Relaxed point defects in Bi3Te2S (P-3m1)

Each is one defect in a periodic cell, named by the atoms that it adds and removes. Nearby atoms may have rearranged, and its site needn't be the most stable one. Unless it was free, the lattice is the bulk crystal's, which may come from another functional.

One Bi vacancy (Bi41S14Te28), relaxed in r2SCAN+rVV10:
83
Lattice="8.6349 7.478 0 10.7936 -3.739 0 -4.3175 0 -24.0447" pbc="T T T"
S 2.244 -1.268 -22.717
S 6.47 -1.249 -22.73
S 4.284 2.444 -22.711
S 8.566 2.421 -22.717
S -0.031 2.538 -22.711
S 13.002 2.488 -22.712
S 6.443 6.32 -22.718
Bi 4.283 -0.026 -21.502
Bi 8.624 0.035 -21.503
Bi 2.155 3.738 -21.479
Bi 15.143 3.724 -21.503
Bi -0.208 0.057 -21.393
Bi 6.524 3.532 -21.392
Bi 10.939 3.885 -21.394
Te 4.332 -2.472 -19.362
Te 8.599 -2.491 -19.361
Te 6.484 1.216 -19.362
Te 10.796 1.236 -19.37
Te 2.158 1.253 -19.37
Te 4.305 4.98 -19.37
Te 8.631 4.983 -19.42
Bi 2.227 -1.226 -17.331
Bi 4.314 2.4 -17.336
Bi 8.616 2.421 -17.331
Bi -0.083 2.538 -17.336
Bi 13.027 2.535 -17.337
Bi 6.421 6.28 -17.33
Te -0.028 0.006 -15.576
Te 4.369 -0.049 -15.602
Te 8.567 -0.022 -15.6
Te 2.156 3.736 -15.583
Te 6.481 3.709 -15.575
Te 10.812 3.756 -15.576
Te 15.123 3.8 -15.599
Bi 2.24 1.217 -13.086
Bi 10.724 1.191 -13.087
Bi 4.3 5.074 -13.09
Bi 8.641 -2.502 -12.956
Bi 6.478 1.259 -12.953
Bi 8.633 4.986 -12.955
Bi 12.938 4.986 -12.955
Bi 10.858 -1.262 -11.351
Bi 12.906 2.444 -11.351
Bi 2.158 -1.212 -11.279
Bi 6.476 -1.247 -11.272
Bi 8.663 2.474 -11.279
Bi 4.296 2.56 -11.349
Bi 6.444 6.215 -11.281
Te -0.003 0.002 -8.465
Te 4.32 0.016 -8.474
Te 8.645 -0.007 -8.471
Te 12.954 0.002 -8.459
Te 6.479 3.736 -8.466
Te 10.797 3.743 -8.467
Te 15.101 3.736 -8.476
Bi 8.627 -2.494 -6.69
Bi 2.161 1.245 -6.683
Bi 6.482 1.243 -6.689
Bi 15.112 1.246 -6.682
Bi 10.798 1.251 -6.682
Bi 8.638 4.986 -6.686
Bi 12.956 4.992 -6.687
Te 6.474 -1.246 -4.63
Te 10.79 -1.245 -4.627
Te 4.323 2.493 -4.626
Te 8.637 2.493 -4.619
Te 12.959 2.504 -4.637
Te 6.481 6.231 -4.62
Te 10.799 6.229 -4.63
Bi 0.006 0.001 -2.504
Bi 4.321 0 -2.494
Bi 8.638 -0.001 -2.504
Bi 12.953 0.001 -2.507
Bi 6.479 3.74 -2.495
Bi 10.795 3.739 -2.494
Bi 15.118 3.74 -2.495
S 8.656 -2.507 -1.296
S 6.471 1.246 -1.285
S 10.781 1.238 -1.296
S 2.167 1.271 -1.297
S 15.115 1.255 -1.285
S 8.648 4.98 -1.283
S 12.957 4.987 -1.275

Pb in place of one Bi atom (Bi41PbS14Te28, charge +1), loosely relaxed in r2SCAN+rVV10:
84
Lattice="8.6349 7.478 0 10.7936 -3.739 0 -4.3175 0 -24.0447" pbc="T T T"
S 2.188 -1.213 -22.782
S 6.489 -1.212 -22.78
S 0.012 2.525 -22.782
S 4.345 2.521 -22.782
S 8.651 2.522 -22.781
S 12.964 2.522 -22.782
S 6.498 6.258 -22.778
Bi -0.003 0.019 -21.555
Bi 4.318 0.032 -21.557
Bi 2.148 3.77 -21.563
Bi 6.473 3.766 -21.554
Bi 10.786 3.766 -21.557
Bi 15.104 3.772 -21.552
Bi 8.634 0.027 -21.549
Te 8.664 -2.474 -19.459
Te 10.828 1.269 -19.46
Te 4.341 5.021 -19.458
Te 8.672 5.022 -19.455
Te 4.345 -2.462 -19.447
Te 2.197 1.283 -19.448
Te 6.525 1.281 -19.438
Bi 2.151 -1.207 -17.37
Bi 6.484 -1.224 -17.401
Bi 0.009 2.511 -17.399
Bi 4.334 2.519 -17.402
Bi 8.653 2.524 -17.375
Bi 12.963 2.528 -17.394
Bi 6.489 6.241 -17.384
Te -0.002 0.023 -15.594
Te 4.345 0.024 -15.619
Te 8.663 0.017 -15.62
Te 2.181 3.748 -15.632
Te 6.505 3.744 -15.605
Te 15.133 3.747 -15.618
Te 10.834 3.771 -15.591
Bi 10.787 1.239 -12.872
Bi 2.18 1.253 -12.876
Bi 4.307 4.994 -12.868
Bi 8.604 4.99 -12.874
Bi 8.599 -2.465 -12.821
Bi 6.468 1.192 -12.846
Bi 12.962 5.012 -12.807
Bi 2.143 -1.257 -11.198
Bi 10.809 -1.27 -11.199
Bi 4.342 2.48 -11.19
Bi 8.626 2.477 -11.209
Bi 12.946 2.495 -11.189
Bi 6.468 6.232 -11.184
Pb 6.485 -1.25 -11.049
Te -0.015 -0.009 -8.409
Te 4.309 -0.018 -8.421
Te 8.597 -0.025 -8.432
Te 12.931 -0.014 -8.413
Te 6.457 3.731 -8.406
Te 10.77 3.724 -8.412
Te 15.088 3.726 -8.418
Bi 8.625 -2.517 -6.637
Bi 2.147 1.224 -6.636
Bi 6.469 1.222 -6.635
Bi 10.79 1.221 -6.64
Bi 15.104 1.219 -6.629
Bi 8.624 4.964 -6.633
Bi 12.947 4.964 -6.639
Te 6.446 -1.274 -4.584
Te 10.766 -1.275 -4.575
Te 4.291 2.462 -4.569
Te 8.613 2.47 -4.574
Te 12.912 2.458 -4.58
Te 6.444 6.2 -4.576
Te 10.767 6.208 -4.572
Bi 0.013 -0.031 -2.466
Bi 4.323 -0.032 -2.469
Bi 8.639 -0.023 -2.471
Bi 12.961 -0.022 -2.471
Bi 6.48 3.713 -2.471
Bi 10.799 3.71 -2.469
Bi 15.128 3.718 -2.468
S 8.619 -2.524 -1.245
S 2.142 1.212 -1.244
S 6.466 1.221 -1.247
S 10.776 1.215 -1.246
S 15.095 1.224 -1.244
S 8.623 4.957 -1.244
S 12.945 4.957 -1.246

Pb in place of one Bi atom (Bi41PbS14Te28, atomic moments summing to 0.6 μB), loosely relaxed in r2SCAN+rVV10:
84
Lattice="8.6349 7.478 0 10.7936 -3.739 0 -4.3175 0 -24.0447" pbc="T T T"
S 5.392 5.939 -22.978
S 3.298 5.956 -22.986
S 6.499 -0.988 -22.764
S 2.17 -1.128 -22.735
S 4.296 2.449 -22.719
S 0.118 2.602 -22.719
S 8.528 2.586 -22.738
Bi 10.639 3.841 -21.59
Bi 4.373 0.017 -21.467
Bi 0.197 0.244 -21.482
Bi 8.624 0.155 -21.483
Bi 6.297 3.729 -21.45
Bi 2.271 3.795 -21.462
Pb 6.469 -3.372 -21.223
Te 2.113 1.287 -19.444
Te 6.478 1.286 -19.397
Te 10.832 1.377 -19.434
Te 8.591 5.062 -19.436
Te 4.149 -2.408 -19.283
Te 8.761 -2.352 -19.29
Te 4.303 5.037 -19.293
Bi 8.657 2.577 -17.386
Bi 6.529 6.298 -17.351
Bi 2.098 -1.196 -17.283
Bi 6.436 -1.219 -17.32
Bi -0.029 2.62 -17.285
Bi 12.941 2.578 -17.283
Bi 4.305 2.637 -17.244
Te 4.284 0.021 -15.56
Te 8.59 0.083 -15.576
Te 6.496 3.766 -15.553
Te -0.051 0.112 -15.518
Te 2.164 3.828 -15.474
Te 10.736 3.779 -15.521
Te 15.108 3.776 -15.547
Bi 8.623 -2.465 -12.851
Bi 6.467 1.248 -12.851
Bi 10.8 1.247 -12.866
Bi 2.156 1.255 -12.853
Bi 4.328 5.009 -12.863
Bi 8.612 5.001 -12.878
Bi 12.954 4.999 -12.873
Bi 2.146 -1.268 -11.157
Bi 8.638 2.485 -11.165
Bi 12.952 2.485 -11.154
Bi 6.457 -1.258 -11.128
Bi 10.788 -1.253 -11.133
Bi 4.313 2.5 -11.141
Bi 6.471 6.238 -11.141
Te -0.03 -0.032 -8.474
Te 4.292 -0.035 -8.484
Te 8.644 -0.021 -8.464
Te 12.965 -0.022 -8.494
Te 6.508 3.694 -8.484
Te 10.802 3.711 -8.451
Te 15.126 3.722 -8.46
Bi 8.635 -2.539 -6.674
Bi 2.144 1.19 -6.722
Bi 6.471 1.179 -6.702
Bi 10.816 1.192 -6.704
Bi 15.133 1.176 -6.721
Bi 8.632 4.934 -6.682
Bi 12.968 4.938 -6.688
Te 4.256 2.419 -4.685
Te 8.619 2.386 -4.689
Te 13.028 2.4 -4.676
Te 10.795 6.214 -4.661
Te 6.47 -1.289 -4.62
Te 10.81 -1.312 -4.584
Te 6.455 6.212 -4.629
Bi 10.856 3.628 -2.67
Bi 0.019 -0.065 -2.558
Bi 6.44 3.615 -2.65
Bi 4.313 -0.068 -2.53
Bi 8.648 -0.071 -2.524
Bi 12.987 -0.06 -2.501
Bi 15.134 3.689 -2.493
S 8.647 4.737 -1.653
S 8.644 -2.563 -1.285
S 2.167 1.181 -1.277
S 6.473 1.191 -1.331
S 10.809 1.219 -1.347
S 15.158 1.218 -1.287
S 12.902 4.961 -1.295

Pb in place of one Bi atom (Bi95PbS32Te64, charge -1), relaxed in r2SCAN+rVV10:
192
Lattice="17.2698 0 0 8.6349 14.9561 0 0 0 24.0447" pbc="T T T"
S 17.272 2.683 1.215
S 10.949 13.637 1.212
S 23.589 13.632 1.21
S 4.306 2.497 1.27
S 8.64 2.502 1.278
S 12.969 2.5 1.27
S 6.475 6.244 1.278
S 10.796 6.247 1.278
S 15.113 6.262 1.266
S 19.429 6.26 1.268
S 8.636 9.998 1.27
S 12.969 9.978 1.267
S 17.272 9.984 1.265
S 21.573 9.974 1.267
S 15.129 13.714 1.268
S 19.417 13.712 1.268
Pb 17.265 0.012 2.346
Bi 8.635 0.014 2.506
Bi 6.457 3.741 2.498
Bi 10.807 3.744 2.499
Bi 15.136 3.772 2.481
Bi 19.392 3.766 2.483
Bi 8.63 7.511 2.498
Bi 12.945 7.493 2.505
Bi 17.267 7.498 2.5
Bi 21.584 7.487 2.506
Bi 15.114 11.227 2.5
Bi 19.419 11.225 2.5
Bi 23.711 11.246 2.481
Bi 10.818 11.252 2.481
Bi 12.952 14.936 2.482
Bi 21.59 14.934 2.481
Te 2.166 1.261 4.589
Te 6.494 1.265 4.6
Te 10.789 1.266 4.6
Te 15.113 1.263 4.589
Te 4.333 5.006 4.599
Te 8.639 4.998 4.588
Te 12.949 5.01 4.601
Te 17.274 5.011 4.596
Te 6.477 8.729 4.599
Te 10.796 8.729 4.598
Te 15.115 8.739 4.593
Te 19.431 8.737 4.593
Te 8.639 12.472 4.59
Te 12.965 12.47 4.596
Te 17.274 12.475 4.593
Te 21.581 12.469 4.596
Bi 4.302 2.49 6.619
Bi 12.964 2.495 6.619
Bi 17.267 2.49 6.619
Bi 8.628 9.996 6.62
Bi 10.781 13.72 6.618
Bi 23.751 13.724 6.618
Bi 8.633 2.51 6.655
Bi 6.479 6.234 6.653
Bi 10.784 6.238 6.65
Bi 15.099 6.237 6.656
Bi 19.436 6.235 6.656
Bi 12.941 9.972 6.656
Bi 17.266 9.978 6.65
Bi 21.591 9.972 6.656
Bi 15.109 13.727 6.656
Bi 19.424 13.73 6.655
Te 4.305 0.002 8.416
Te 8.632 0.007 8.434
Te 12.96 0.004 8.416
Te 17.268 0.002 8.41
Te 6.465 3.739 8.427
Te 10.8 3.743 8.425
Te 15.115 3.737 8.417
Te 19.422 3.734 8.415
Te 4.319 7.48 8.434
Te 8.633 7.492 8.423
Te 12.946 7.481 8.435
Te 17.268 7.479 8.427
Te 10.787 11.229 8.417
Te 15.107 11.222 8.427
Te 19.428 11.224 8.424
Te 23.746 11.229 8.416
Bi 8.633 4.99 11.149
Bi 2.157 1.25 11.163
Bi 6.474 1.251 11.162
Bi 10.792 1.253 11.161
Bi 15.11 1.25 11.161
Bi 4.315 4.987 11.161
Bi 12.951 4.989 11.159
Bi 17.27 4.988 11.162
Bi 6.475 8.728 11.161
Bi 10.792 8.728 11.159
Bi 15.111 8.729 11.166
Bi 19.427 8.729 11.166
Bi 8.634 12.468 11.161
Bi 12.952 12.467 11.162
Bi 17.269 12.467 11.167
Bi 21.586 12.468 11.164
Bi 4.314 2.492 12.887
Bi 8.63 2.497 12.882
Bi 12.949 2.493 12.885
Bi 17.266 2.492 12.885
Bi 6.475 6.228 12.882
Bi 10.786 6.228 12.881
Bi 15.107 6.229 12.885
Bi 19.426 6.229 12.887
Bi 8.632 9.969 12.885
Bi 12.946 9.969 12.886
Bi 17.267 9.97 12.891
Bi 21.586 9.97 12.887
Bi 10.791 13.708 12.885
Bi 15.106 13.71 12.886
Bi 19.426 13.712 12.887
Bi 23.744 13.709 12.885
Te 0.001 0.003 15.631
Te 4.316 0.006 15.625
Te 8.635 0.013 15.618
Te 12.954 0.008 15.625
Te 2.16 3.742 15.622
Te 6.477 3.746 15.622
Te 10.79 3.744 15.621
Te 15.108 3.741 15.625
Te 4.326 7.477 15.618
Te 8.635 7.479 15.622
Te 12.944 7.477 15.617
Te 17.268 7.478 15.616
Te 6.481 11.221 15.624
Te 10.791 11.221 15.625
Te 15.106 11.224 15.616
Te 19.434 11.225 15.615
Bi 2.158 1.247 17.406
Bi 6.477 1.249 17.398
Bi 10.79 1.248 17.398
Bi 15.109 1.246 17.406
Bi 4.319 4.985 17.398
Bi 8.633 4.984 17.399
Bi 12.945 4.984 17.397
Bi 17.268 4.984 17.4
Bi 6.476 8.721 17.397
Bi 10.79 8.721 17.397
Bi 15.106 8.722 17.389
Bi 19.429 8.723 17.388
Bi 8.634 12.462 17.406
Bi 12.95 12.463 17.401
Bi 17.268 12.464 17.388
Bi 21.587 12.463 17.399
Te 17.259 9.965 19.412
Te 4.311 2.489 19.467
Te 8.628 2.491 19.464
Te 12.945 2.488 19.467
Te 17.262 2.492 19.464
Te 6.472 6.225 19.463
Te 10.784 6.225 19.463
Te 15.095 6.222 19.451
Te 19.427 6.226 19.452
Te 8.628 9.966 19.468
Te 12.938 9.962 19.453
Te 21.586 9.963 19.452
Te 10.79 13.703 19.463
Te 15.105 13.711 19.453
Te 19.423 13.711 19.452
Te 23.736 13.702 19.464
Bi 4.317 7.475 21.549
Bi 12.95 7.476 21.549
Bi 17.266 7.488 21.524
Bi 15.12 11.21 21.525
Bi 19.415 11.207 21.523
Bi 8.634 14.953 21.549
Bi 17.27 14.953 21.549
Bi 6.476 3.736 21.554
Bi 10.792 3.736 21.554
Bi 15.111 3.742 21.554
Bi 19.426 3.742 21.553
Bi 8.634 7.474 21.554
Bi 10.798 11.213 21.554
Bi 23.739 11.212 21.554
Bi 21.583 14.95 21.554
Bi 12.956 14.951 21.553
S 21.542 12.436 22.75
S 2.146 1.24 22.785
S 6.473 1.241 22.779
S 10.786 1.24 22.779
S 15.113 1.239 22.785
S 4.311 4.985 22.779
S 8.629 4.981 22.782
S 12.946 4.985 22.779
S 17.263 5.025 22.75
S 6.467 8.719 22.779
S 10.79 8.72 22.779
S 15.107 8.724 22.764
S 19.419 8.721 22.763
S 12.983 12.44 22.751
S 8.628 12.468 22.785
S 17.264 12.457 22.764

One S vacancy (Bi42S13Te28, charge +2), relaxed in r2SCAN+rVV10:
83
Lattice="8.6349 7.478 0 10.7936 -3.739 0 -4.3175 0 -24.0447" pbc="T T T"
S 2.095 -1.127 -22.803
S 4.261 2.51 -22.815
S 13.007 2.488 -22.811
S 0.027 2.6 -22.818
S 8.75 2.577 -22.806
S 6.442 6.158 -22.785
Bi -0.105 0.052 -21.57
Bi 6.523 3.7 -21.568
Bi 2.172 3.78 -21.621
Bi 10.857 3.879 -21.576
Bi 4.104 0.15 -21.516
Bi 8.86 0.206 -21.527
Bi 15.118 3.543 -21.503
Te 4.353 -2.474 -19.46
Te 8.641 -2.424 -19.474
Te 2.148 1.25 -19.535
Te 10.795 1.295 -19.539
Te 4.344 4.998 -19.516
Te 8.645 5.018 -19.528
Te 6.466 1.262 -19.447
Bi 2.185 -1.252 -17.419
Bi 6.473 -1.203 -17.428
Bi 8.605 2.539 -17.422
Bi 6.513 6.32 -17.436
Bi 4.343 2.47 -17.325
Bi -0.039 2.551 -17.329
Bi 13.005 2.581 -17.303
Te 6.476 3.781 -15.656
Te 4.309 -0.062 -15.598
Te 0.021 0.02 -15.646
Te 8.595 0.036 -15.62
Te 10.785 3.745 -15.631
Te 2.176 3.755 -15.612
Te 15.18 3.764 -15.596
Bi 8.63 -2.488 -12.895
Bi 2.161 1.281 -12.884
Bi 6.478 1.276 -12.887
Bi 10.791 1.258 -12.866
Bi 4.313 4.985 -12.864
Bi 8.629 4.989 -12.883
Bi 12.958 4.998 -12.898
Bi 10.781 -1.261 -11.18
Bi 2.163 -1.246 -11.199
Bi 6.476 -1.245 -11.193
Bi 4.314 2.478 -11.165
Bi 8.628 2.486 -11.167
Bi 12.951 2.499 -11.176
Bi 6.477 6.226 -11.175
Te -0.007 -0.016 -8.416
Te 4.314 -0.017 -8.413
Te 8.622 -0.015 -8.414
Te 12.94 -0.008 -8.42
Te 6.463 3.722 -8.408
Te 10.784 3.729 -8.414
Te 15.101 3.723 -8.412
Bi 2.16 1.217 -6.652
Bi 8.63 -2.531 -6.648
Bi 6.469 1.212 -6.638
Bi 10.782 1.213 -6.647
Bi 15.108 1.214 -6.639
Bi 8.627 4.951 -6.643
Bi 12.948 4.95 -6.639
Te 6.451 -1.275 -4.581
Te 10.78 -1.281 -4.587
Te 4.297 2.455 -4.59
Te 8.624 2.458 -4.587
Te 12.942 2.456 -4.575
Te 6.453 6.197 -4.587
Te 10.774 6.176 -4.577
Bi 12.95 -0.054 -2.498
Bi 0.005 -0.041 -2.499
Bi 4.313 -0.039 -2.494
Bi 8.643 -0.049 -2.503
Bi 6.481 3.693 -2.514
Bi 10.796 3.673 -2.487
Bi 15.126 3.695 -2.494
S 6.451 1.203 -1.28
S 15.11 1.211 -1.282
S 8.628 4.933 -1.279
S 12.941 4.944 -1.271
S 8.663 -2.516 -1.232
S 10.785 1.138 -1.212
S 2.106 1.221 -1.222

One S vacancy (Bi42S13Te28, charge -2), relaxed in r2SCAN+rVV10:
83
Lattice="8.6349 7.478 0 10.7936 -3.739 0 -4.3175 0 -24.0447" pbc="T T T"
S 2.07 -1.211 -22.767
S 4.323 2.443 -22.757
S 8.654 2.516 -22.763
S 0.044 2.564 -22.754
S 12.987 2.487 -22.733
S 6.418 6.255 -22.741
Bi 8.566 -0.075 -21.815
Bi 4.284 -0.112 -21.7
Bi 15.069 3.852 -21.59
Bi -0.093 0.034 -21.531
Bi 2.199 3.735 -21.497
Bi 6.468 3.696 -21.527
Bi 10.796 3.745 -21.529
Te 4.332 -2.443 -19.46
Te 8.608 -2.399 -19.464
Te 2.16 1.212 -19.458
Te 6.489 1.212 -19.459
Te 10.792 1.234 -19.474
Te 8.645 5.013 -19.477
Te 4.351 5.018 -19.432
Bi 4.352 2.512 -17.514
Bi 12.838 2.459 -17.504
Bi 2.159 -1.23 -17.367
Bi 6.471 -1.248 -17.381
Bi 0.06 2.455 -17.427
Bi 8.607 2.461 -17.437
Bi 6.437 6.286 -17.403
Te 6.472 3.732 -15.666
Te 2.168 3.759 -15.662
Te 0.021 -0.014 -15.589
Te 4.311 0.011 -15.61
Te 8.647 0.009 -15.63
Te 10.782 3.712 -15.626
Te 15.096 3.711 -15.63
Bi 8.639 -2.48 -12.889
Bi 10.789 1.248 -12.893
Bi 2.151 1.255 -12.886
Bi 6.476 1.273 -12.882
Bi 4.322 4.992 -12.893
Bi 8.637 4.991 -12.868
Bi 12.958 4.994 -12.896
Bi 2.165 -1.259 -11.16
Bi 6.477 -1.252 -11.175
Bi 10.793 -1.255 -11.154
Bi 4.313 2.483 -11.161
Bi 8.642 2.477 -11.153
Bi 12.953 2.481 -11.173
Bi 6.469 6.23 -11.165
Te 0.002 0.031 -8.42
Te 4.324 0.03 -8.43
Te 8.647 0.028 -8.416
Te 12.951 0.023 -8.417
Te 6.476 3.748 -8.437
Te 10.793 3.756 -8.414
Te 15.124 3.755 -8.429
Bi 8.644 -2.505 -6.629
Bi 2.162 1.24 -6.638
Bi 6.488 1.248 -6.641
Bi 10.803 1.231 -6.619
Bi 15.117 1.252 -6.643
Bi 8.638 4.964 -6.64
Bi 12.952 4.988 -6.638
Te 10.793 -1.257 -4.563
Te 6.468 -1.247 -4.564
Te 4.317 2.485 -4.576
Te 8.631 2.493 -4.588
Te 12.983 2.491 -4.573
Te 6.48 6.25 -4.576
Te 10.795 6.207 -4.578
Bi 4.312 -0.014 -2.474
Bi 6.477 3.733 -2.496
Bi 10.808 3.706 -2.474
Bi 15.135 3.743 -2.457
Bi 0.025 -0.038 -2.443
Bi 8.64 -0.015 -2.438
Bi 12.962 -0.014 -2.45
S 6.462 1.256 -1.271
S 15.121 1.25 -1.269
S 8.659 4.935 -1.257
S 12.939 4.973 -1.258
S 8.695 -2.479 -1.21
S 2.152 1.242 -1.223
S 10.807 1.196 -1.225

One S vacancy (Bi42S13Te28, charge -1, atomic moments summing to 0.7 μB), relaxed in r2SCAN+rVV10:
83
Lattice="8.6349 7.478 0 10.7936 -3.739 0 -4.3175 0 -24.0447" pbc="T T T"
S 2.109 -1.21 -22.759
S 4.316 2.47 -22.754
S 8.658 2.542 -22.775
S 0.054 2.552 -22.761
S 12.978 2.502 -22.74
S 6.438 6.261 -22.747
Bi 4.314 -0.064 -21.665
Bi 8.599 -0.016 -21.744
Bi 15.081 3.828 -21.592
Bi -0.058 0.04 -21.517
Bi 6.473 3.729 -21.536
Bi 2.184 3.752 -21.505
Bi 10.797 3.775 -21.53
Te 4.343 -2.443 -19.467
Te 8.619 -2.424 -19.467
Te 6.491 1.227 -19.478
Te 10.804 1.258 -19.452
Te 8.639 5.011 -19.471
Te 2.15 1.239 -19.443
Te 4.348 5.016 -19.445
Bi 4.345 2.534 -17.471
Bi 12.876 2.477 -17.49
Bi 2.167 -1.241 -17.384
Bi 6.476 -1.227 -17.385
Bi 0.053 2.467 -17.424
Bi 8.614 2.473 -17.421
Bi 6.443 6.281 -17.4
Te 2.179 3.754 -15.651
Te 0.013 -0.018 -15.607
Te 4.307 0.006 -15.615
Te 8.634 0.01 -15.62
Te 6.477 3.738 -15.64
Te 10.79 3.709 -15.628
Te 15.1 3.729 -15.622
Bi 8.634 -2.492 -12.891
Bi 10.786 1.245 -12.88
Bi 2.153 1.251 -12.881
Bi 6.469 1.253 -12.878
Bi 4.317 4.994 -12.877
Bi 8.632 4.986 -12.858
Bi 12.946 4.984 -12.878
Bi 2.156 -1.258 -11.167
Bi 6.473 -1.267 -11.18
Bi 10.784 -1.267 -11.171
Bi 4.307 2.48 -11.171
Bi 8.629 2.467 -11.166
Bi 12.942 2.472 -11.172
Bi 6.468 6.225 -11.169
Te 0.004 0.012 -8.425
Te 4.323 0.008 -8.434
Te 8.644 0.009 -8.425
Te 12.95 0.006 -8.431
Te 10.795 3.749 -8.429
Te 6.476 3.752 -8.436
Te 15.112 3.751 -8.428
Bi 8.635 -2.511 -6.638
Bi 2.164 1.225 -6.644
Bi 6.479 1.232 -6.646
Bi 10.8 1.228 -6.638
Bi 15.11 1.23 -6.646
Bi 8.634 4.965 -6.642
Bi 12.951 4.968 -6.639
Te 6.461 -1.255 -4.572
Te 10.794 -1.265 -4.576
Te 4.313 2.474 -4.584
Te 8.638 2.477 -4.584
Te 12.969 2.487 -4.568
Te 6.471 6.224 -4.578
Te 10.786 6.201 -4.568
Bi 0.011 -0.03 -2.47
Bi 4.315 -0.015 -2.477
Bi 8.65 -0.032 -2.476
Bi 12.961 -0.028 -2.472
Bi 6.485 3.71 -2.493
Bi 10.804 3.697 -2.469
Bi 15.131 3.725 -2.465
S 6.466 1.228 -1.269
S 15.119 1.233 -1.269
S 8.642 4.943 -1.264
S 12.946 4.969 -1.266
S 8.684 -2.483 -1.22
S 2.129 1.248 -1.228
S 10.797 1.162 -1.222

One S vacancy (Bi42S13Te28, charge +1, atomic moments summing to 0.6 μB), relaxed in r2SCAN+rVV10:
83
Lattice="8.6349 7.478 0 10.7936 -3.739 0 -4.3175 0 -24.0447" pbc="T T T"
S 2.116 -1.154 -22.788
S 4.283 2.504 -22.801
S 12.998 2.503 -22.794
S 0.031 2.598 -22.791
S 8.713 2.572 -22.79
S 6.442 6.205 -22.781
Bi -0.08 0.058 -21.553
Bi 4.195 0.095 -21.567
Bi 6.499 3.732 -21.562
Bi 15.115 3.679 -21.565
Bi 2.183 3.784 -21.587
Bi 10.841 3.854 -21.568
Bi 8.789 0.164 -21.546
Te 4.341 -2.47 -19.461
Te 8.645 -2.438 -19.469
Te 2.168 1.249 -19.519
Te 6.472 1.261 -19.458
Te 10.779 1.268 -19.52
Te 4.343 5.03 -19.504
Te 8.64 5.017 -19.515
Bi 2.178 -1.242 -17.416
Bi 6.47 -1.197 -17.424
Bi 4.341 2.523 -17.375
Bi 8.609 2.526 -17.404
Bi 12.97 2.557 -17.374
Bi 6.489 6.301 -17.428
Bi -0.001 2.51 -17.343
Te 0.011 -0.012 -15.618
Te 4.312 -0.033 -15.615
Te 8.609 0.023 -15.619
Te 10.792 3.743 -15.627
Te 2.176 3.756 -15.607
Te 6.484 3.76 -15.633
Te 15.133 3.753 -15.611
Bi 8.629 -2.495 -12.895
Bi 2.151 1.263 -12.884
Bi 6.471 1.262 -12.883
Bi 10.788 1.251 -12.876
Bi 4.316 4.993 -12.863
Bi 8.634 4.988 -12.869
Bi 12.953 4.994 -12.884
Bi 2.16 -1.251 -11.18
Bi 6.475 -1.257 -11.187
Bi 10.779 -1.264 -11.188
Bi 4.304 2.476 -11.174
Bi 8.627 2.475 -11.171
Bi 12.942 2.485 -11.176
Bi 6.473 6.224 -11.171
Te -0.004 -0.009 -8.424
Te 4.32 -0.012 -8.421
Te 8.627 -0.01 -8.424
Te 12.943 -0.007 -8.431
Te 6.465 3.729 -8.42
Te 10.787 3.733 -8.425
Te 15.1 3.727 -8.421
Bi 2.161 1.217 -6.652
Bi 10.786 1.215 -6.651
Bi 8.629 -2.528 -6.649
Bi 6.471 1.215 -6.642
Bi 15.106 1.212 -6.644
Bi 8.628 4.953 -6.647
Bi 12.947 4.951 -6.643
Te 6.455 -1.273 -4.583
Te 10.784 -1.28 -4.586
Te 4.303 2.456 -4.592
Te 8.627 2.462 -4.588
Te 12.948 2.462 -4.577
Te 6.459 6.197 -4.587
Te 10.777 6.18 -4.577
Bi 0.006 -0.042 -2.491
Bi 4.316 -0.035 -2.488
Bi 8.643 -0.048 -2.496
Bi 12.954 -0.05 -2.492
Bi 6.48 3.693 -2.501
Bi 10.797 3.676 -2.479
Bi 15.125 3.699 -2.483
S 6.457 1.204 -1.273
S 15.111 1.213 -1.276
S 8.63 4.934 -1.273
S 12.946 4.948 -1.268
S 8.665 -2.512 -1.237
S 10.789 1.143 -1.219
S 2.119 1.225 -1.229
